Relaxed structures from a DFT study of AlN (P63mc); wurtzite structure, under a constant hydrostatic tension of 2 GPa, in shear on (0001) along [1-100]

They can include metastable forms, forms that only their symmetry keeps from distorting, and reference structures, such as a clean host or a free molecule. Many lattices were held, and may come from another functional.

The crystal (AlN), relaxed in r2SCAN with the lattice free, under a hydrostatic tension of 2 GPa:
{"group": "P6_3mc", "cell": {"a": 3.114, "c": 4.993}, "sites": [["Al", "2b", "1/3", "2/3", 0.9978], ["N", "2b", "1/3", "2/3", 0.3792]]}

The crystal (AlN), relaxed in r2SCAN with its shear strain held at 1.4% and its other strains free, under a hydrostatic tension of 2 GPa:
{"group": "Cm", "cell": {"a": 5.393, "b": 3.114, "c": 4.994, "beta": 90.8}, "sites": [["Al", "2a", 0.1663, 0.5, 0.5022], ["Al", "2a", 0.3329, 0, 0.0022], ["N", "2a", 0.1671, 0.5, 0.1208], ["N", "2a", 0.3337, 0, 0.6208]]}

The crystal (AlN), relaxed in r2SCAN with its shear strain held at 3.5% and its other strains free, under a hydrostatic tension of 2 GPa:
{"group": "Cm", "cell": {"a": 5.388, "b": 3.115, "c": 5.0, "beta": 92.0}, "sites": [["Al", "2a", 0.1656, 0.5, 0.502], ["Al", "2a", 0.3322, 0, 0.002], ["N", "2a", 0.168, 0.5, 0.121], ["N", "2a", 0.3341, 0, 0.621]]}

The crystal (AlN), relaxed in r2SCAN with its shear strain held at 7% and its other strains free, under a hydrostatic tension of 2 GPa:
{"group": "Cm", "cell": {"a": 5.371, "b": 3.118, "c": 5.019, "beta": 93.99}, "sites": [["Al", "2a", 0.1646, 0.5, 0.5014], ["Al", "2a", 0.3311, 0, 0.0014], ["N", "2a", 0.1701, 0.5, 0.1216], ["N", "2a", 0.3343, 0, 0.6216]]}

The crystal (AlN), relaxed in r2SCAN with its shear strain held at 10.5% and its other strains free, under a hydrostatic tension of 2 GPa:
{"group": "Cm", "cell": {"a": 5.346, "b": 3.121, "c": 5.049, "beta": 95.96}, "sites": [["Al", "2a", 0.1634, 0.5, 0.5005], ["Al", "2a", 0.3298, 0, 0.0003], ["N", "2a", 0.1727, 0.5, 0.1228], ["N", "2a", 0.334, 0, 0.6224]]}

The crystal (AlN), relaxed in r2SCAN with its shear strain held at 14% and its other strains free, under a hydrostatic tension of 2 GPa:
{"group": "Cm", "cell": {"a": 5.314, "b": 3.125, "c": 5.085, "beta": 97.9}, "sites": [["Al", "2a", 0.1619, 0.5, 0.4994], ["Al", "2a", 0.3287, 0, 0.999], ["N", "2a", 0.1762, 0.5, 0.1242], ["N", "2a", 0.3332, 0, 0.6233]]}

The crystal (AlN), relaxed in r2SCAN with its shear strain held at 17.5% and its other strains free, under a hydrostatic tension of 2 GPa:
{"group": "Cm", "cell": {"a": 5.274, "b": 3.13, "c": 5.13, "beta": 99.81}, "sites": [["Al", "2a", 0.1602, 0.5, 0.498], ["Al", "2a", 0.3275, 0, 0.9974], ["N", "2a", 0.1803, 0.5, 0.1261], ["N", "2a", 0.332, 0, 0.6245]]}

The crystal (AlN), relaxed in r2SCAN with its shear strain held at 21% and its other strains free, under a hydrostatic tension of 2 GPa:
{"group": "Cm", "cell": {"a": 5.233, "b": 3.133, "c": 5.179, "beta": 101.68}, "sites": [["Al", "2a", 0.1578, 0.5, 0.4964], ["Al", "2a", 0.3266, 0, 0.9956], ["N", "2a", 0.1853, 0.5, 0.1284], ["N", "2a", 0.3303, 0, 0.6257]]}

The crystal (AlN), relaxed in r2SCAN with its shear strain held at 24.5% and its other strains free, under a hydrostatic tension of 2 GPa:
{"group": "Cm", "cell": {"a": 5.188, "b": 3.135, "c": 5.231, "beta": 103.52}, "sites": [["Al", "2a", 0.1545, 0.5, 0.4946], ["Al", "2a", 0.326, 0, 0.9935], ["N", "2a", 0.1914, 0.5, 0.131], ["N", "2a", 0.3281, 0, 0.6269]]}

The crystal (AlN), relaxed in r2SCAN with its shear strain held at 31.5% and its other strains free, under a hydrostatic tension of 2 GPa:
{"group": "Cm", "cell": {"a": 5.111, "b": 3.119, "c": 5.339, "beta": 107.14}, "sites": [["Al", "2a", 0.1403, 0.5, 0.49], ["Al", "2a", 0.3289, 0, 0.9886], ["N", "2a", 0.2089, 0.5, 0.1382], ["N", "2a", 0.3219, 0, 0.6293]]}

The crystal (AlN), relaxed in r2SCAN with its shear strain held at 35% and its other strains free, under a hydrostatic tension of 2 GPa:
{"group": "Cm", "cell": {"a": 5.09, "b": 3.091, "c": 5.396, "beta": 108.9}, "sites": [["Al", "2a", 0.1622, 0.5, 0.0141], ["Al", "2a", 0.3776, 0, 0.5131], ["N", "2a", 0.1857, 0.5, 0.37], ["N", "2a", 0.2745, 0, 0.8568]]}

The crystal (AlN), relaxed in r2SCAN with its shear strain held at 28% and its other strains free, under a hydrostatic tension of 2 GPa:
{"group": "Cm", "cell": {"a": 5.148, "b": 3.13, "c": 5.284, "beta": 105.34}, "sites": [["Al", "2a", 0.1486, 0.5, 0.4925], ["Al", "2a", 0.3268, 0, 0.9911], ["N", "2a", 0.1992, 0.5, 0.1343], ["N", "2a", 0.3254, 0, 0.6281]]}

The crystal (AlN), relaxed in r2SCAN with its shear strain held at 29.61% and its other strains free, under a hydrostatic tension of 2 GPa:
{"group": "Cm", "cell": {"a": 5.13, "b": 3.126, "c": 5.309, "beta": 106.17}, "sites": [["Al", "2a", 0.1452, 0.5, 0.4914], ["Al", "2a", 0.3275, 0, 0.99], ["N", "2a", 0.2034, 0.5, 0.136], ["N", "2a", 0.3239, 0, 0.6286]]}

The crystal (AlN), relaxed in PBEsol with the lattice free, under a hydrostatic tension of 2 GPa:
{"group": "P6_3mc", "cell": {"a": 3.124, "c": 5.004}, "sites": [["Al", "2b", "1/3", "2/3", 0.9976], ["N", "2b", "1/3", "2/3", 0.3794]]}

The crystal (AlN), relaxed in PBEsol with its shear strain held at 1.4% and its other strains free, under a hydrostatic tension of 2 GPa:
{"group": "Cm", "cell": {"a": 5.41, "b": 3.124, "c": 5.005, "beta": 90.8}, "sites": [["Al", "2a", 0.1662, 0.5, 0.5024], ["Al", "2a", 0.3328, 0, 0.0024], ["N", "2a", 0.1672, 0.5, 0.1206], ["N", "2a", 0.3338, 0, 0.6206]]}

The crystal (AlN), relaxed in PBEsol with its shear strain held at 3.5% and its other strains free, under a hydrostatic tension of 2 GPa:
{"group": "Cm", "cell": {"a": 5.405, "b": 3.125, "c": 5.011, "beta": 92.0}, "sites": [["Al", "2a", 0.1656, 0.5, 0.5022], ["Al", "2a", 0.3322, 0, 0.0022], ["N", "2a", 0.1681, 0.5, 0.1208], ["N", "2a", 0.3342, 0, 0.6208]]}

The crystal (AlN), relaxed in PBEsol with its shear strain held at 7% and its other strains free, under a hydrostatic tension of 2 GPa:
{"group": "Cm", "cell": {"a": 5.387, "b": 3.127, "c": 5.031, "beta": 93.99}, "sites": [["Al", "2a", 0.1645, 0.5, 0.5015], ["Al", "2a", 0.3309, 0, 0.0015], ["N", "2a", 0.1701, 0.5, 0.1216], ["N", "2a", 0.3345, 0, 0.6215]]}

The crystal (AlN), relaxed in PBEsol with its shear strain held at 10.5% and its other strains free, under a hydrostatic tension of 2 GPa:
{"group": "Cm", "cell": {"a": 5.36, "b": 3.131, "c": 5.06, "beta": 95.96}, "sites": [["Al", "2a", 0.1632, 0.5, 0.5005], ["Al", "2a", 0.3296, 0, 0.0004], ["N", "2a", 0.173, 0.5, 0.1227], ["N", "2a", 0.3342, 0, 0.6223]]}

The crystal (AlN), relaxed in PBEsol with its shear strain held at 14% and its other strains free, under a hydrostatic tension of 2 GPa:
{"group": "Cm", "cell": {"a": 5.324, "b": 3.136, "c": 5.099, "beta": 97.9}, "sites": [["Al", "2a", 0.1617, 0.5, 0.4993], ["Al", "2a", 0.3283, 0, 0.9989], ["N", "2a", 0.1766, 0.5, 0.1244], ["N", "2a", 0.3334, 0, 0.6234]]}

The crystal (AlN), relaxed in PBEsol with its shear strain held at 17.5% and its other strains free, under a hydrostatic tension of 2 GPa:
{"group": "Cm", "cell": {"a": 5.284, "b": 3.139, "c": 5.143, "beta": 99.8}, "sites": [["Al", "2a", 0.1597, 0.5, 0.4978], ["Al", "2a", 0.3271, 0, 0.9972], ["N", "2a", 0.181, 0.5, 0.1264], ["N", "2a", 0.3323, 0, 0.6246]]}

The crystal (AlN), relaxed in PBEsol with its shear strain held at 21% and its other strains free, under a hydrostatic tension of 2 GPa:
{"group": "Cm", "cell": {"a": 5.241, "b": 3.143, "c": 5.19, "beta": 101.68}, "sites": [["Al", "2a", 0.1568, 0.5, 0.496], ["Al", "2a", 0.3262, 0, 0.9954], ["N", "2a", 0.1865, 0.5, 0.1287], ["N", "2a", 0.3305, 0, 0.6259]]}

The crystal (AlN), relaxed in PBEsol with its shear strain held at 24.5% and its other strains free, under a hydrostatic tension of 2 GPa:
{"group": "Cm", "cell": {"a": 5.194, "b": 3.144, "c": 5.243, "beta": 103.52}, "sites": [["Al", "2a", 0.1533, 0.5, 0.4941], ["Al", "2a", 0.3255, 0, 0.993], ["N", "2a", 0.1928, 0.5, 0.1318], ["N", "2a", 0.3285, 0, 0.6271]]}

The crystal (AlN), relaxed in PBEsol with its shear strain held at 31.5% and its other strains free, under a hydrostatic tension of 2 GPa:
{"group": "Cm", "cell": {"a": 5.117, "b": 3.125, "c": 5.349, "beta": 107.14}, "sites": [["Al", "2a", 0.1383, 0.5, 0.4889], ["Al", "2a", 0.3282, 0, 0.9878], ["N", "2a", 0.2109, 0.5, 0.1396], ["N", "2a", 0.3226, 0, 0.6296]]}

The crystal (AlN), relaxed in PBEsol with its shear strain held at 35% and its other strains free, under a hydrostatic tension of 2 GPa:
{"group": "Cm", "cell": {"a": 5.097, "b": 3.095, "c": 5.407, "beta": 108.9}, "sites": [["Al", "2a", 0.1634, 0.5, 0.0148], ["Al", "2a", 0.3791, 0, 0.5145], ["N", "2a", 0.1847, 0.5, 0.3698], ["N", "2a", 0.2728, 0, 0.8549]]}

The crystal (AlN), relaxed in PBEsol with its shear strain held at 28% and its other strains free, under a hydrostatic tension of 2 GPa:
{"group": "Cm", "cell": {"a": 5.154, "b": 3.137, "c": 5.295, "beta": 105.34}, "sites": [["Al", "2a", 0.147, 0.5, 0.4917], ["Al", "2a", 0.3262, 0, 0.9905], ["N", "2a", 0.2009, 0.5, 0.1353], ["N", "2a", 0.3259, 0, 0.6284]]}

The crystal (AlN), relaxed in RPBE with the lattice free, under a hydrostatic tension of 2 GPa:
{"group": "P6_3mc", "cell": {"a": 3.157, "c": 5.065}, "sites": [["Al", "2b", "1/3", "2/3", 0.9978], ["N", "2b", "1/3", "2/3", 0.3792]]}

The crystal (AlN), relaxed in RPBE with its shear strain held at 1.4% and its other strains free, under a hydrostatic tension of 2 GPa:
{"group": "Cm", "cell": {"a": 5.466, "b": 3.157, "c": 5.066, "beta": 90.8}, "sites": [["Al", "2a", 0.1663, 0.5, 0.5021], ["Al", "2a", 0.3329, 0, 0.0021], ["N", "2a", 0.1671, 0.5, 0.1209], ["N", "2a", 0.3337, 0, 0.6209]]}

The crystal (AlN), relaxed in RPBE with its shear strain held at 3.5% and its other strains free, under a hydrostatic tension of 2 GPa:
{"group": "Cm", "cell": {"a": 5.462, "b": 3.157, "c": 5.072, "beta": 92.0}, "sites": [["Al", "2a", 0.1657, 0.5, 0.502], ["Al", "2a", 0.3323, 0, 0.0019], ["N", "2a", 0.168, 0.5, 0.1211], ["N", "2a", 0.3341, 0, 0.621]]}

The crystal (AlN), relaxed in RPBE with its shear strain held at 7% and its other strains free, under a hydrostatic tension of 2 GPa:
{"group": "Cm", "cell": {"a": 5.445, "b": 3.16, "c": 5.092, "beta": 93.99}, "sites": [["Al", "2a", 0.1647, 0.5, 0.5013], ["Al", "2a", 0.3311, 0, 0.0013], ["N", "2a", 0.1699, 0.5, 0.1217], ["N", "2a", 0.3343, 0, 0.6216]]}

The crystal (AlN), relaxed in RPBE with its shear strain held at 10.5% and its other strains free, under a hydrostatic tension of 2 GPa:
{"group": "Cm", "cell": {"a": 5.419, "b": 3.163, "c": 5.121, "beta": 95.96}, "sites": [["Al", "2a", 0.1635, 0.5, 0.5005], ["Al", "2a", 0.3299, 0, 0.0004], ["N", "2a", 0.1726, 0.5, 0.1227], ["N", "2a", 0.3339, 0, 0.6224]]}

The crystal (AlN), relaxed in RPBE with its shear strain held at 14% and its other strains free, under a hydrostatic tension of 2 GPa:
{"group": "Cm", "cell": {"a": 5.387, "b": 3.168, "c": 5.159, "beta": 97.9}, "sites": [["Al", "2a", 0.1622, 0.5, 0.4994], ["Al", "2a", 0.3287, 0, 0.999], ["N", "2a", 0.176, 0.5, 0.1242], ["N", "2a", 0.3331, 0, 0.6233]]}

The crystal (AlN), relaxed in RPBE with its shear strain held at 17.5% and its other strains free, under a hydrostatic tension of 2 GPa:
{"group": "Cm", "cell": {"a": 5.348, "b": 3.172, "c": 5.204, "beta": 99.81}, "sites": [["Al", "2a", 0.1604, 0.5, 0.498], ["Al", "2a", 0.3276, 0, 0.9975], ["N", "2a", 0.1802, 0.5, 0.126], ["N", "2a", 0.3318, 0, 0.6245]]}

The crystal (AlN), relaxed in RPBE with its shear strain held at 21% and its other strains free, under a hydrostatic tension of 2 GPa:
{"group": "Cm", "cell": {"a": 5.306, "b": 3.176, "c": 5.253, "beta": 101.68}, "sites": [["Al", "2a", 0.158, 0.5, 0.4965], ["Al", "2a", 0.3267, 0, 0.9957], ["N", "2a", 0.1853, 0.5, 0.1282], ["N", "2a", 0.33, 0, 0.6256]]}

The crystal (AlN), relaxed in RPBE with its shear strain held at 24.5% and its other strains free, under a hydrostatic tension of 2 GPa:
{"group": "Cm", "cell": {"a": 5.261, "b": 3.178, "c": 5.306, "beta": 103.53}, "sites": [["Al", "2a", 0.1548, 0.5, 0.4948], ["Al", "2a", 0.3261, 0, 0.9936], ["N", "2a", 0.1913, 0.5, 0.1308], ["N", "2a", 0.3278, 0, 0.6268]]}

The crystal (AlN), relaxed in RPBE with its shear strain held at 28% and its other strains free, under a hydrostatic tension of 2 GPa:
{"group": "Cm", "cell": {"a": 5.223, "b": 3.173, "c": 5.359, "beta": 105.35}, "sites": [["Al", "2a", 0.1496, 0.5, 0.4928], ["Al", "2a", 0.3266, 0, 0.9913], ["N", "2a", 0.1987, 0.5, 0.1339], ["N", "2a", 0.3252, 0, 0.6279]]}

The crystal (AlN), relaxed in RPBE with its shear strain held at 31.5% and its other strains free, under a hydrostatic tension of 2 GPa:
{"group": "Cm", "cell": {"a": 5.186, "b": 3.163, "c": 5.416, "beta": 107.13}, "sites": [["Al", "2a", 0.1412, 0.5, 0.4906], ["Al", "2a", 0.3288, 0, 0.9888], ["N", "2a", 0.2083, 0.5, 0.1376], ["N", "2a", 0.3217, 0, 0.6291]]}

The crystal (AlN), relaxed in RPBE with its shear strain held at 35% and its other strains free, under a hydrostatic tension of 2 GPa:
{"group": "Cm", "cell": {"a": 5.166, "b": 3.136, "c": 5.477, "beta": 108.89}, "sites": [["Al", "2a", 0.1615, 0.5, 0.0136], ["Al", "2a", 0.3773, 0, 0.5118], ["N", "2a", 0.1865, 0.5, 0.3705], ["N", "2a", 0.2746, 0, 0.858]]}

The crystal (AlN), relaxed in RPBE with its shear strain held at 33.25% and its other strains free, under a hydrostatic tension of 2 GPa:
{"group": "Cm", "cell": {"a": 5.171, "b": 3.153, "c": 5.445, "beta": 108.02}, "sites": [["Al", "2a", 0.1345, 0.5, 0.4893], ["Al", "2a", 0.3315, 0, 0.9875], ["N", "2a", 0.2149, 0.5, 0.1397], ["N", "2a", 0.319, 0, 0.6295]]}

The crystal (AlN), relaxed in RPBE with its shear strain held at 29.89% and its other strains free, under a hydrostatic tension of 2 GPa:
{"group": "Cm", "cell": {"a": 5.201, "b": 3.169, "c": 5.39, "beta": 106.31}, "sites": [["Al", "2a", 0.1452, 0.5, 0.4917], ["Al", "2a", 0.3277, 0, 0.99], ["N", "2a", 0.2037, 0.5, 0.1358], ["N", "2a", 0.3234, 0, 0.6285]]}
